Relaxed point defects in ZnMg4O5 (C2/m)

Each is one defect in a periodic cell, named by the atoms that it adds and removes. Nearby atoms may have rearranged, and its site needn't be the most stable one. Unless it was free, the lattice is the bulk crystal's, which may come from another functional.

O in place of one Zn atom (Mg32O41Zn7, charge +1, atomic moments summing to 0.9 μB), loosely relaxed in r2SCAN:
80
Lattice="-1.7159 0 -9.7367 4.3077 7.4575 -4.8684 4.3077 -7.4575 -4.8684" pbc="T T T"
Mg 6.022 0.022 -17.053
O 4.293 -3.018 -15.845
O 4.292 -0.021 -15.839
O 4.285 3.018 -15.831
Mg 2.604 -3.057 -14.584
Zn 5.155 -1.51 -14.614
Mg 2.6 -0.023 -14.611
Mg 7.748 0.005 -14.607
Zn 5.164 1.499 -14.635
Zn 2.644 5.847 -14.527
O 3.445 -1.479 -13.373
O 3.453 1.481 -13.382
O 3.473 4.424 -13.354
O 3.493 -4.391 -13.318
O 6.093 -0.002 -13.319
Mg 6.842 -1.605 -12.262
Mg 1.747 -4.518 -12.23
Mg 4.299 -2.969 -12.17
Mg 1.751 -1.517 -12.177
Mg 4.332 -0.002 -12.17
Mg 1.779 1.507 -12.197
Mg 6.854 1.589 -12.238
Mg 4.317 2.95 -12.161
Mg 1.717 4.469 -12.148
O 0.13 1.47 -11.056
O 2.604 -5.966 -10.968
O 5.167 -4.449 -10.957
O 2.57 -2.988 -10.954
O -0.007 -1.465 -10.964
O 5.247 -1.471 -10.971
O 2.59 -0.013 -10.982
O 5.225 1.476 -10.966
O 2.591 2.997 -10.972
O 5.163 4.44 -10.955
O 2.607 5.962 -10.967
O 7.823 0.182 -10.857
Mg 3.454 -4.461 -9.752
Mg 0.869 -2.992 -9.752
Mg 0.849 0.028 -9.755
Mg 6.032 -2.985 -9.735
Zn 3.434 -1.496 -9.74
Mg 5.938 0.015 -9.66
Zn 3.419 1.502 -9.737
Mg 0.794 2.946 -9.735
Mg 6.052 2.956 -9.72
Mg 3.443 4.439 -9.739
O 4.287 -5.976 -8.491
O 1.731 -4.428 -8.525
O 4.321 -3.002 -8.514
O 1.672 -1.486 -8.508
O 6.893 -1.476 -8.53
O -0.816 -0.064 -8.456
O 4.283 -0.021 -8.48
O 1.686 1.484 -8.505
O 4.3 3.006 -8.501
O 1.735 4.433 -8.531
O 4.282 5.994 -8.471
O 6.756 1.469 -8.44
Mg -0.038 1.543 -7.35
Mg 5.18 -4.518 -7.281
Mg 2.577 -2.937 -7.332
Mg 5.156 -1.525 -7.291
Mg 2.559 0.003 -7.311
Mg 5.125 1.51 -7.275
Mg 2.569 2.952 -7.312
Mg 5.171 4.487 -7.309
Mg 0.02 -1.564 -7.25
O 3.399 -4.418 -6.155
O 3.455 -1.504 -6.105
O 0.825 -0.008 -6.121
O 3.454 1.487 -6.099
O 3.435 4.499 -6.102
O 4.055 -6.312 -5.208
Zn 1.749 -1.516 -4.871
Zn 1.724 1.508 -4.88
Mg 4.309 2.966 -4.87
O 2.628 -0.014 -3.663
O 2.61 3.01 -3.659
O 2.591 -3.007 -3.637
Mg 0.967 0.023 -2.497

O in place of one Zn atom (Mg32O41Zn7, charge -1, atomic moments summing to 0.9 μB), loosely relaxed in r2SCAN:
80
Lattice="-1.7159 0 -9.7367 4.3077 7.4575 -4.8684 4.3077 -7.4575 -4.8684" pbc="T T T"
Mg 6.065 0.037 -17.096
O 4.298 -3.011 -15.836
O 4.296 -0.01 -15.827
O 4.297 3.017 -15.819
Mg 2.602 -3.056 -14.59
Zn 5.168 -1.502 -14.614
Mg 2.6 -0.013 -14.6
Zn 5.177 1.497 -14.629
Mg 2.592 2.984 -14.603
Zn 2.693 5.926 -14.492
O 3.453 -1.471 -13.365
O 3.441 1.493 -13.375
O 3.47 4.424 -13.36
O 3.507 -4.375 -13.313
O 6.083 0.024 -13.318
Mg 1.767 -4.514 -12.23
Mg 4.315 -2.969 -12.163
Mg 6.864 -1.574 -12.23
Mg 1.764 -1.514 -12.166
Mg 4.328 0.011 -12.165
Mg 1.762 1.516 -12.173
Mg 6.859 1.624 -12.194
Mg 4.307 2.981 -12.163
Mg 1.717 4.482 -12.145
O 7.952 -0.336 -11.077
O 2.619 -5.967 -10.958
O 2.594 -3.004 -10.955
O 0.086 -1.513 -10.979
O 5.233 -1.459 -10.965
O 2.604 -0.009 -10.977
O 0.141 1.478 -11.049
O 5.161 1.51 -10.972
O 2.588 3.02 -10.963
O 5.149 4.462 -10.96
O 5.177 -4.442 -10.948
O 2.599 5.964 -10.94
O 7.727 0.919 -10.429
Mg 0.889 -2.983 -9.752
Mg 3.471 -4.462 -9.748
Mg 6.049 -2.967 -9.725
Zn 3.438 -1.485 -9.735
Mg 0.792 0.036 -9.738
Mg 5.96 0.053 -9.655
Zn 3.416 1.509 -9.736
Mg 0.785 2.933 -9.737
Mg 6.079 2.97 -9.727
Mg 3.45 4.459 -9.735
O 4.278 -5.972 -8.471
O 1.729 -4.427 -8.533
O 4.336 -2.994 -8.523
O 1.708 -1.489 -8.496
O 6.87 -1.469 -8.503
O 4.298 0 -8.471
O 1.697 1.488 -8.496
O 4.305 3.013 -8.502
O 1.744 4.446 -8.511
O 4.305 5.964 -8.506
O -0.79 -0.109 -8.417
O 6.75 1.51 -8.392
Mg -0.052 1.504 -7.375
Mg 2.583 -2.917 -7.328
Mg 0.016 -1.505 -7.261
Mg 5.164 -1.513 -7.289
Mg 2.567 0.009 -7.299
Mg 5.133 1.517 -7.265
Mg 2.572 2.961 -7.304
Mg 5.182 4.49 -7.298
Mg 5.155 -4.535 -7.232
O 3.376 -4.307 -6.174
O 3.473 -1.468 -6.1
O 0.856 0.013 -6.083
O 3.469 1.493 -6.096
O 3.443 4.44 -6.097
Zn 1.747 -1.505 -4.869
Mg -0.851 0.006 -4.854
Zn 1.724 1.508 -4.872
O 2.61 3.02 -3.653
O 2.606 -3.003 -3.635
O 2.644 -0.008 -3.647
Mg 0.995 0.024 -2.459

O in place of one Zn atom (Mg32O41Zn7, charge -3, atomic moments summing to 0.9 μB), loosely relaxed in r2SCAN:
80
Lattice="-1.7159 0 -9.7367 4.3077 7.4575 -4.8684 4.3077 -7.4575 -4.8684" pbc="T T T"
Mg 6.042 0.106 -17.12
O 4.315 -3.004 -15.844
O 4.254 -0.022 -15.802
O 4.257 3.072 -15.74
Mg 2.606 -3.068 -14.601
Zn 5.18 -1.494 -14.646
Mg 2.592 -0.013 -14.587
Zn 5.201 1.508 -14.598
Mg 2.589 3.071 -14.579
O 3.437 -1.486 -13.36
O 6.027 -0.027 -13.415
O 3.434 1.485 -13.368
O 3.51 -4.369 -13.303
O 3.481 4.422 -13.326
Mg 6.871 -1.631 -12.284
Mg 1.765 -4.471 -12.153
Mg 4.308 -2.97 -12.165
Mg 1.757 -1.509 -12.171
Mg 4.348 0.003 -12.192
Mg 1.774 1.525 -12.181
Mg 4.366 2.955 -12.178
Mg 1.758 4.518 -12.195
Mg 7.083 1.426 -11.931
O 7.908 -0.325 -11.498
O 0.154 1.488 -11.055
O 5.16 -4.444 -10.964
O 0.095 -1.478 -10.992
O 5.204 -1.49 -10.985
O 2.612 -0.008 -10.977
O 5.167 1.47 -10.978
O 2.594 3.007 -10.974
O 5.174 4.424 -11.001
O 2.6 5.964 -10.975
O 2.643 -5.962 -10.94
O 2.578 -3 -10.942
O 7.57 0.915 -9.873
Mg 3.487 4.414 -9.78
Mg 3.459 -4.481 -9.709
Mg 6.067 -2.971 -9.748
Mg 0.815 -2.95 -9.717
Zn 3.426 -1.501 -9.74
Mg 0.815 0.04 -9.746
Mg 5.911 -0.007 -9.666
Zn 3.444 1.514 -9.738
Mg 6.249 2.822 -9.694
Mg 0.789 2.938 -9.746
Mg 3.462 7.439 -9.725
O 4.352 5.861 -8.668
O 4.338 -5.947 -8.53
O 1.75 -4.449 -8.532
O 4.35 -2.978 -8.546
O 1.723 -1.494 -8.502
O 6.845 -1.475 -8.495
O 4.283 -0.009 -8.464
O 1.7 1.481 -8.502
O 4.275 2.982 -8.5
O 1.73 4.414 -8.547
O -0.731 -0.089 -8.387
O 6.69 1.633 -8.118
Mg -0.048 1.51 -7.362
Mg 2.582 -2.964 -7.334
Mg -0.001 -1.537 -7.292
Mg 5.163 -1.51 -7.282
Mg 2.555 -0.009 -7.297
Mg 2.56 2.951 -7.313
Mg 5.148 4.503 -7.291
Mg 5.171 -4.514 -7.249
Mg 5.081 1.542 -7.192
O 3.439 -4.276 -6.213
O 3.471 -1.459 -6.103
O 0.864 0.007 -6.104
O 3.436 1.483 -6.077
O 3.39 4.382 -6.141
Zn 1.747 -1.566 -4.905
Zn 1.721 1.503 -4.881
Zn 4.231 6.479 -4.927
O 2.628 -3.007 -3.628
O 2.656 -0.007 -3.645
O 2.614 3.033 -3.648
Mg 0.996 0.021 -2.497

Mg in place of one O atom (Mg33O39Zn8, charge +2), loosely relaxed in r2SCAN:
80
Lattice="-1.7159 0 -9.7367 4.3077 7.4575 -4.8684 4.3077 -7.4575 -4.8684" pbc="T T T"
Mg 6.388 -0.005 -18.863
Mg 5.891 -0.001 -16.588
O 4.308 -3.001 -15.831
O 4.197 -0.001 -15.765
O 4.307 2.998 -15.833
Zn 2.88 -5.506 -14.792
Zn 2.882 5.501 -14.794
Zn 5.149 -1.546 -14.511
Zn 5.149 1.544 -14.512
O 3.512 -4.38 -13.355
O 3.427 -1.486 -13.359
O 6.058 -0.002 -13.384
O 3.427 1.483 -13.361
O 3.512 4.377 -13.353
Mg 1.747 -4.507 -12.169
Mg 1.759 -1.519 -12.189
Mg 6.912 -1.503 -12.178
Mg 4.301 -0.001 -12.195
Mg 1.759 1.515 -12.189
Mg 6.912 1.5 -12.179
Mg 1.746 4.504 -12.169
Mg 4.33 -2.956 -12.142
Mg 4.33 2.951 -12.141
O 5.175 -4.444 -10.958
O 2.601 -3.024 -10.967
O 0.1 -1.518 -11.035
O 5.197 -1.494 -10.985
O 2.591 -0.002 -10.988
O 7.716 -0.002 -11
O 0.1 1.515 -11.033
O 5.199 1.49 -10.985
O 2.601 3.022 -10.966
O 5.174 4.441 -10.959
O 2.625 -5.969 -10.95
O 2.625 5.966 -10.949
Mg 6.046 -2.97 -9.755
Mg 0.928 -0.002 -9.786
Mg 5.804 -0.002 -9.793
Mg 6.047 2.967 -9.756
Mg 3.477 -4.477 -9.732
Mg 0.971 -3.038 -9.739
Zn 3.428 -1.512 -9.742
Zn 3.428 1.508 -9.742
Mg 0.971 3.033 -9.738
Mg 3.477 4.473 -9.732
O 4.313 -5.963 -8.501
O 1.771 -4.452 -8.494
O 4.339 -2.984 -8.522
O 1.676 -1.492 -8.516
O 6.884 -1.41 -8.471
O 4.284 -0.002 -8.49
O 6.887 1.406 -8.472
O 1.678 1.487 -8.517
O 4.342 2.98 -8.523
O 1.772 4.45 -8.494
O 4.312 5.959 -8.501
Mg 5.222 -4.44 -7.404
Mg 5.222 4.436 -7.406
Mg 2.594 -2.957 -7.303
Mg 0.031 -1.558 -7.271
Mg 5.139 -1.495 -7.295
Mg 2.566 -0.002 -7.308
Mg 5.139 1.49 -7.295
Mg 0.033 1.555 -7.271
Mg 2.593 2.952 -7.303
O 0.818 -0.002 -6.15
O 3.448 -4.409 -6.128
O 3.447 -1.482 -6.107
O 3.448 1.479 -6.107
O 3.447 4.404 -6.129
Mg 4.302 -2.88 -4.871
Zn 1.729 -1.494 -4.879
Mg 4.274 -0.002 -4.862
Zn 1.729 1.491 -4.878
Mg 4.301 2.878 -4.871
Mg -0.808 -0.001 -4.837
O 2.629 -3.05 -3.66
O 2.628 3.046 -3.66
O 2.609 -0.001 -3.64
Mg 0.884 -0.001 -2.453

Mg in place of one O atom (Mg33O39Zn8, charge +4), loosely relaxed in r2SCAN:
80
Lattice="-1.7159 0 -9.7367 4.3077 7.4575 -4.8684 4.3077 -7.4575 -4.8684" pbc="T T T"
Mg 6.099 -0.107 -17.21
O 4.284 2.997 -15.891
O 4.276 -3.029 -15.774
O 4.237 -0.165 -15.776
Zn 5.566 0.829 -14.892
Mg 5.31 -1.686 -14.72
Zn 4.421 2.531 -14.078
O 3.458 -4.422 -13.371
O 3.496 4.25 -13.379
O 5.935 -0.162 -13.331
O 3.327 1.242 -13.302
Mg 1.751 -4.515 -12.181
Mg 6.856 -1.545 -12.15
Mg 6.885 1.459 -12.151
Mg 1.708 4.408 -12.18
Mg 1.56 -1.528 -12.086
Mg 1.673 1.448 -12.134
Mg 4.37 -3.152 -12.041
Mg 4.348 0.081 -11.988
Mg 4.266 3.013 -11.804
O 2.691 -6.006 -11.019
O 2.584 -2.998 -11.01
O 5.117 -1.527 -11.001
O 2.553 -0.087 -11.003
O 7.68 -0.038 -10.975
O -0.007 1.447 -10.961
O 2.617 5.939 -10.982
O 5.171 -4.525 -10.92
O -0.036 -1.511 -10.938
O 5.188 1.491 -10.908
O 2.533 2.976 -10.908
O 5.169 4.457 -10.9
Mg 0.96 -2.794 -9.775
Mg 3.46 -4.52 -9.711
Mg 5.954 -2.99 -9.711
Zn 3.46 -1.508 -9.706
Mg 0.843 0.008 -9.721
Mg 6.022 -0.028 -9.707
Mg 0.829 2.927 -9.731
Mg 6.048 2.94 -9.674
Mg 3.45 4.453 -9.66
Zn 3.411 1.444 -9.649
O 4.248 -6.041 -8.502
O 1.783 -4.463 -8.485
O 4.295 -3.046 -8.493
O 6.87 -1.562 -8.514
O 1.71 -1.503 -8.483
O -0.825 -0.071 -8.518
O 4.328 -0.038 -8.469
O 6.883 1.435 -8.467
O 1.684 1.459 -8.508
O 4.313 2.988 -8.496
O 1.652 4.446 -8.51
O 4.273 5.926 -8.473
Mg 5.141 -4.545 -7.302
Mg 2.584 -2.988 -7.283
Mg 5.147 -1.572 -7.296
Mg 0.028 -1.533 -7.289
Mg 2.569 -0.031 -7.311
Mg 0.029 1.442 -7.314
Mg 5.157 1.473 -7.318
Mg 2.549 2.937 -7.343
Mg 5.127 4.466 -7.303
O 3.393 -4.528 -6.114
O 0.882 -0.045 -6.112
O 3.437 1.498 -6.134
O 3.355 4.454 -6.118
O 3.499 -1.539 -6.036
Mg 4.222 -3.179 -4.98
Mg 4.164 0.081 -4.988
Mg 3.954 3.037 -4.961
Zn 4.291 -6.026 -4.89
Mg -0.68 -0.104 -4.865
Zn 4.264 5.947 -4.917
Zn 1.746 -1.547 -4.846
Zn 1.661 1.44 -4.847
O 2.664 -3.016 -3.626
O 2.624 -0.081 -3.622
O 2.536 2.959 -3.611
Mg 0.812 -0.03 -2.409

Mg in place of one O atom (Mg33O39Zn8, charge +3, atomic moments summing to 0.3 μB), loosely relaxed in r2SCAN:
80
Lattice="-1.7159 0 -9.7367 4.3077 7.4575 -4.8684 4.3077 -7.4575 -4.8684" pbc="T T T"
Mg 6.083 -0.115 -17.2
O 4.283 3 -15.903
O 4.284 -3.044 -15.794
O 4.25 -0.138 -15.824
Zn 5.564 0.815 -14.884
Mg 5.217 -1.692 -14.645
Zn 4.459 2.556 -14.096
O 3.451 -4.476 -13.371
O 3.499 4.27 -13.384
O 5.998 -0.13 -13.32
O 3.327 1.322 -13.3
Mg 1.743 -4.521 -12.188
Mg 1.653 -1.525 -12.155
Mg 1.696 4.42 -12.162
Mg 4.326 -3.086 -12.101
Mg 6.866 -1.551 -12.142
Mg 4.314 0.014 -12.058
Mg 1.668 1.454 -12.138
Mg 6.89 1.463 -12.143
Mg 4.25 2.988 -11.817
O 2.684 -6.001 -11.017
O 2.573 -3.021 -10.987
O -0.002 -1.507 -10.973
O 5.143 -1.525 -10.974
O 2.546 -0.061 -10.979
O 7.699 -0.038 -10.973
O -0.002 1.451 -10.958
O 5.156 -4.498 -10.942
O 5.177 1.465 -10.931
O 2.525 2.975 -10.908
O 5.148 4.444 -10.903
O 2.585 5.941 -10.95
Mg 0.966 -2.767 -9.788
Mg 3.461 -4.508 -9.719
Mg 5.954 -2.99 -9.719
Zn 3.459 -1.506 -9.713
Mg 0.843 0.002 -9.725
Mg 6.017 -0.037 -9.723
Zn 3.409 1.425 -9.661
Mg 0.831 2.923 -9.721
Mg 6.046 2.933 -9.68
Mg 3.431 4.446 -9.656
O 4.253 -6.025 -8.498
O 1.798 -4.452 -8.47
O 4.294 -3.04 -8.495
O 6.873 -1.564 -8.518
O 1.703 -1.499 -8.48
O -0.83 -0.084 -8.511
O 4.326 -0.045 -8.47
O 1.684 1.447 -8.5
O 6.876 1.424 -8.476
O 4.307 2.965 -8.5
O 1.683 4.426 -8.5
O 4.276 5.924 -8.473
Mg 5.14 -4.532 -7.292
Mg 2.582 -2.982 -7.273
Mg 5.147 -1.575 -7.298
Mg 0.014 -1.54 -7.282
Mg 2.569 -0.04 -7.296
Mg 0.024 1.449 -7.314
Mg 5.155 1.459 -7.312
Mg 2.547 2.927 -7.337
Mg 5.138 4.461 -7.317
O 3.405 -4.5 -6.094
O 3.476 -1.531 -6.067
O 0.863 -0.046 -6.109
O 3.446 1.469 -6.111
O 3.372 4.439 -6.112
Zn 4.292 -6.012 -4.884
Mg 4.254 -3.109 -4.922
Mg 4.212 0.014 -4.927
Zn 1.663 1.444 -4.854
Mg 3.965 3.013 -4.944
Zn 4.282 5.941 -4.92
Zn 1.744 -1.55 -4.849
Mg -0.696 -0.099 -4.848
O 2.622 -3.036 -3.629
O 2.593 -0.055 -3.626
O 2.533 2.971 -3.613
Mg 0.829 -0.027 -2.413

Mg in place of one O atom (Mg33O39Zn8, charge +1, atomic moments summing to 0.7 μB), loosely relaxed in r2SCAN:
80
Lattice="-1.7159 0 -9.7367 4.3077 7.4575 -4.8684 4.3077 -7.4575 -4.8684" pbc="T T T"
Mg 5.865 0.002 -16.651
O 4.319 -2.989 -15.83
O 4.19 -0.001 -15.762
O 4.319 2.985 -15.832
Zn 2.96 -5.522 -14.698
Zn 2.972 5.506 -14.706
Mg 2.598 -2.89 -14.601
Mg 2.598 2.885 -14.601
Zn 5.149 -1.533 -14.523
Zn 5.149 1.53 -14.522
O 3.427 -1.466 -13.36
O 6.05 -0.002 -13.403
O 3.426 1.461 -13.361
O 3.548 -4.267 -13.334
O 3.552 4.259 -13.331
Mg 1.749 -4.514 -12.188
Mg 1.768 -1.519 -12.197
Mg 6.927 -1.498 -12.166
Mg 4.302 -0.002 -12.196
Mg 1.766 1.515 -12.195
Mg 6.925 1.497 -12.167
Mg 1.747 4.514 -12.19
Mg 4.342 -2.93 -12.125
Mg 4.341 2.924 -12.123
O 0.134 -1.54 -11.08
O 7.65 0.003 -11.065
O 0.128 1.535 -11.076
O 2.617 -5.97 -10.965
O 5.184 -4.439 -10.957
O 2.606 -3.03 -10.956
O 5.185 -1.49 -10.977
O 2.589 -0.001 -10.981
O 5.183 1.487 -10.978
O 2.603 3.027 -10.956
O 5.184 4.437 -10.957
O 2.618 5.97 -10.971
Mg 0.887 -0.001 -9.798
Mg 5.779 0.001 -9.776
Mg 3.488 -4.482 -9.734
Mg 0.983 -3.063 -9.735
Mg 6.066 -2.95 -9.741
Zn 3.413 -1.516 -9.733
Zn 3.411 1.514 -9.733
Mg 6.066 2.948 -9.744
Mg 0.98 3.058 -9.735
Mg 3.486 4.478 -9.735
Mg 8.074 -0.011 -9.196
O 4.317 -5.967 -8.519
O 1.793 -4.475 -8.489
O 4.333 -2.995 -8.515
O 1.676 -1.502 -8.518
O 4.241 -0.001 -8.487
O 1.678 1.5 -8.517
O 4.337 2.992 -8.516
O 1.793 4.471 -8.489
O 4.317 5.963 -8.519
O 6.795 -1.391 -8.445
O 6.801 1.392 -8.449
Mg 5.222 -4.452 -7.383
Mg 5.225 4.448 -7.385
Mg 2.601 -2.976 -7.291
Mg 0.009 -1.577 -7.31
Mg 5.125 -1.495 -7.292
Mg 2.543 -0.001 -7.308
Mg 5.123 1.491 -7.291
Mg 0.009 1.573 -7.31
Mg 2.601 2.971 -7.291
O 0.799 -0.002 -6.177
O 3.486 -4.423 -6.103
O 3.444 -1.486 -6.105
O 3.443 1.481 -6.103
O 3.484 4.417 -6.107
Zn 1.725 -1.496 -4.882
Mg -0.819 -0.002 -4.859
Mg 4.272 -0.003 -4.859
Zn 1.722 1.493 -4.881
O 2.631 -3.055 -3.665
O 2.603 0 -3.657
O 2.63 3.051 -3.664
Mg 0.869 -0.002 -2.439

Zn in place of one O atom (Mg32O39Zn9, charge +4), loosely relaxed in r2SCAN:
80
Lattice="-1.7159 0 -9.7367 4.3077 7.4575 -4.8684 4.3077 -7.4575 -4.8684" pbc="T T T"
Mg 6.078 -0.056 -17.352
O 4.255 3.04 -15.863
O 4.235 -3.072 -15.816
O 4.16 -0.083 -15.833
Zn 5.801 0.253 -15.023
Zn 5.227 -1.954 -14.649
Zn 4.769 2.089 -14.334
O 3.464 -4.409 -13.369
O 3.453 4.386 -13.353
O 3.352 1.37 -13.319
O 5.946 -0.099 -13.211
Mg 1.727 -4.508 -12.173
Mg 1.708 4.425 -12.212
Mg 1.556 -1.538 -12.056
Mg 6.87 -1.545 -12.118
Mg 1.687 1.465 -12.145
Mg 6.879 1.467 -12.135
Mg 4.35 -3.154 -12.008
Mg 4.328 0.101 -11.989
Mg 4.26 3.021 -12
O 2.652 -5.987 -10.991
O 2.561 -3.012 -10.992
O 5.108 -1.532 -10.999
O 2.554 -0.07 -11.022
O 0.006 1.444 -10.962
O 5.159 -4.535 -10.912
O -0.037 -1.51 -10.929
O 7.692 -0.038 -10.948
O 5.166 1.513 -10.919
O 2.534 3.019 -10.922
O 5.143 4.461 -10.921
O 2.555 6.024 -10.921
Mg 3.441 -4.514 -9.699
Mg 5.982 -3.01 -9.707
Mg 0.864 -2.875 -9.716
Zn 3.437 -1.521 -9.711
Mg 0.859 -0.022 -9.719
Mg 5.986 -0.027 -9.733
Zn 3.427 1.478 -9.675
Mg 0.839 2.852 -9.724
Mg 6.015 2.947 -9.706
Mg 3.489 4.426 -9.674
O 4.271 -6.031 -8.482
O 1.745 -4.433 -8.46
O 4.295 -3.051 -8.491
O 1.711 -1.507 -8.491
O 6.842 -1.543 -8.508
O -0.809 -0.031 -8.511
O 4.312 -0.027 -8.488
O 1.698 1.455 -8.505
O 6.865 1.466 -8.496
O 4.314 2.994 -8.487
O 4.279 5.921 -8.463
O 1.686 4.396 -8.445
Mg 5.138 -4.557 -7.323
Mg 2.575 -2.98 -7.287
Mg 5.127 -1.554 -7.319
Mg 0.028 -1.524 -7.304
Mg 2.582 -0.028 -7.32
Mg 0.029 1.45 -7.3
Mg 5.147 1.493 -7.325
Mg 2.58 2.921 -7.291
Mg 5.123 4.47 -7.295
O 3.389 -4.523 -6.118
O 0.909 -0.043 -6.124
O 3.448 1.506 -6.116
O 3.37 4.435 -6.09
O 3.508 -1.54 -6.032
Mg 4.201 -3.183 -4.969
Mg 4.171 0.098 -4.974
Zn 4.296 -6.007 -4.908
Zn 1.779 -1.56 -4.854
Zn 1.733 1.485 -4.853
Mg 4.141 3.041 -4.888
Zn 4.28 5.912 -4.903
Mg -0.515 -0.076 -4.811
O 2.656 -3.01 -3.626
O 2.642 -0.078 -3.618
O 2.562 2.966 -3.617
Mg 0.833 -0.034 -2.377

Zn in place of one O atom (Mg32O39Zn9, charge -2, atomic moments summing to 1.3 μB), loosely relaxed in r2SCAN:
80
Lattice="-1.7159 0 -9.7367 4.3077 7.4575 -4.8684 4.3077 -7.4575 -4.8684" pbc="T T T"
Mg 5.841 -0.002 -16.946
O 4.283 -3.013 -15.833
O 4.211 0 -15.826
O 4.284 3.012 -15.834
Mg 2.606 -2.954 -14.604
Zn 5.155 -1.524 -14.598
Zn 5.155 1.522 -14.596
Mg 2.608 2.953 -14.602
O 3.438 -1.45 -13.385
O 6.018 -0.002 -13.413
O 3.438 1.445 -13.384
O 3.507 -4.233 -13.33
O 3.513 4.222 -13.32
Mg 1.737 -4.511 -12.197
Mg 1.776 -1.524 -12.227
Mg 6.892 -1.495 -12.211
Mg 4.339 -0.002 -12.181
Mg 1.773 1.523 -12.225
Mg 6.894 1.495 -12.211
Mg 1.739 4.513 -12.203
Mg 4.329 -2.92 -12.15
Mg 4.329 2.912 -12.146
O 7.618 0.003 -11.168
O 0.157 -1.55 -11.149
O 0.149 1.548 -11.142
O 2.594 -3.004 -10.956
O 5.192 -1.494 -10.978
O 2.641 -0.001 -11.03
O 5.192 1.49 -10.977
O 2.592 2.999 -10.954
O 2.566 -5.918 -10.892
O 5.17 -4.424 -10.949
O 5.172 4.419 -10.945
O 2.569 5.915 -10.893
Mg 1.018 -0.002 -9.89
Mg 3.429 -4.461 -9.725
Mg 0.845 -2.96 -9.745
Mg 6.01 -2.98 -9.722
Zn 3.479 -1.505 -9.733
Mg 6.122 -0.002 -9.73
Zn 3.478 1.502 -9.732
Mg 0.849 2.96 -9.747
Mg 6.013 2.978 -9.722
Mg 3.429 4.457 -9.724
Zn -0.956 -0.015 -8.659
O 4.293 -5.961 -8.529
O 1.754 -4.464 -8.484
O 4.299 -3.052 -8.501
O 1.786 -1.545 -8.508
O 4.274 0 -8.496
O 1.786 1.542 -8.508
O 6.673 1.549 -8.452
O 4.303 3.048 -8.501
O 1.751 4.459 -8.486
O 4.291 5.958 -8.527
O 6.663 -1.55 -8.448
Mg 5.208 -4.492 -7.339
Mg 2.59 -2.99 -7.304
Mg 0.021 -1.639 -7.275
Mg 5.095 -1.519 -7.299
Mg 2.535 -0.002 -7.321
Mg 5.097 1.517 -7.301
Mg 0.019 1.627 -7.278
Mg 2.591 2.986 -7.304
Mg 5.21 4.492 -7.34
O 3.434 -4.432 -6.113
O 3.457 -1.499 -6.103
O 0.872 -0.003 -6.072
O 3.457 1.495 -6.103
O 3.431 4.427 -6.116
Zn 4.287 -5.776 -4.914
Mg -0.863 -0.001 -4.898
Mg 4.295 0 -4.877
Zn 4.28 5.775 -4.927
Zn 1.722 -1.483 -4.847
Zn 1.721 1.482 -4.849
O 2.618 -3.022 -3.69
O 2.636 0.001 -3.665
O 2.617 3.02 -3.689
Mg 0.851 -0.002 -2.369

Zn in place of one O atom (Mg32O39Zn9, charge -4), loosely relaxed in r2SCAN:
80
Lattice="-1.7159 0 -9.7367 4.3077 7.4575 -4.8684 4.3077 -7.4575 -4.8684" pbc="T T T"
Mg 5.851 0.002 -16.968
O 4.273 -3.026 -15.829
O 4.201 -0.002 -15.833
O 4.274 3.025 -15.827
Mg 7.746 -0.003 -14.652
Mg 2.613 -2.998 -14.606
Zn 5.146 -1.537 -14.607
Zn 5.147 1.534 -14.605
Mg 2.613 2.996 -14.607
O 3.445 -1.454 -13.388
O 5.987 -0.002 -13.434
O 3.448 1.45 -13.389
O 3.519 -4.232 -13.308
O 3.521 4.228 -13.309
Mg 1.751 -4.547 -12.221
Mg 1.802 -1.532 -12.24
Mg 6.873 -1.519 -12.245
Mg 4.346 -0.003 -12.178
Mg 1.805 1.529 -12.241
Mg 6.876 1.51 -12.238
Mg 1.755 4.546 -12.224
Mg 4.33 -2.931 -12.139
Mg 4.331 2.926 -12.139
O 7.54 -0.01 -11.264
O 0.189 -1.577 -11.212
O 0.196 1.574 -11.211
O 2.599 -3.006 -10.961
O 5.181 -1.499 -10.98
O 2.646 -0.003 -11.035
O 5.182 1.495 -10.981
O 2.6 3 -10.962
O 5.17 -4.427 -10.941
O 5.17 4.424 -10.942
O 2.553 -5.868 -10.825
O 2.552 5.864 -10.825
Mg 0.981 -0.003 -9.904
Mg 3.425 -4.446 -9.711
Mg 6.017 -2.978 -9.725
Mg 0.826 -2.925 -9.745
Zn 3.484 -1.503 -9.728
Mg 6.173 0.001 -9.716
Zn 3.48 1.499 -9.727
Mg 0.823 2.922 -9.746
Mg 6.013 2.978 -9.725
Mg 3.422 4.44 -9.715
Zn -0.937 0.002 -8.625
O 4.289 -5.958 -8.524
O 1.741 -4.452 -8.468
O 4.308 -3.079 -8.492
O 1.855 -1.595 -8.495
O 4.264 -0.002 -8.48
O 1.841 1.584 -8.495
O 4.302 3.075 -8.494
O 1.737 4.445 -8.47
O 4.289 5.953 -8.529
O 6.606 -1.574 -8.438
O 6.595 1.58 -8.435
Mg 5.215 -4.496 -7.338
Mg 2.598 -3.003 -7.291
Mg 0.019 -1.604 -7.273
Mg 5.074 -1.522 -7.289
Mg 2.51 -0.004 -7.335
Mg 5.069 1.52 -7.287
Mg 0.016 1.596 -7.264
Mg 2.594 2.996 -7.293
Mg 5.213 4.492 -7.342
O 3.423 -4.437 -6.123
O 3.468 -1.51 -6.091
O 3.465 1.505 -6.091
O 3.425 4.437 -6.124
O 0.935 0 -5.989
Zn 4.258 -5.896 -4.956
Zn 4.268 5.904 -4.977
Mg 4.298 -0.002 -4.881
Zn 1.732 -1.486 -4.822
Zn 1.733 1.484 -4.82
O 2.634 -3.035 -3.709
O 2.678 -0.003 -3.658
O 2.636 3.034 -3.71
Mg 0.84 0.002 -2.331
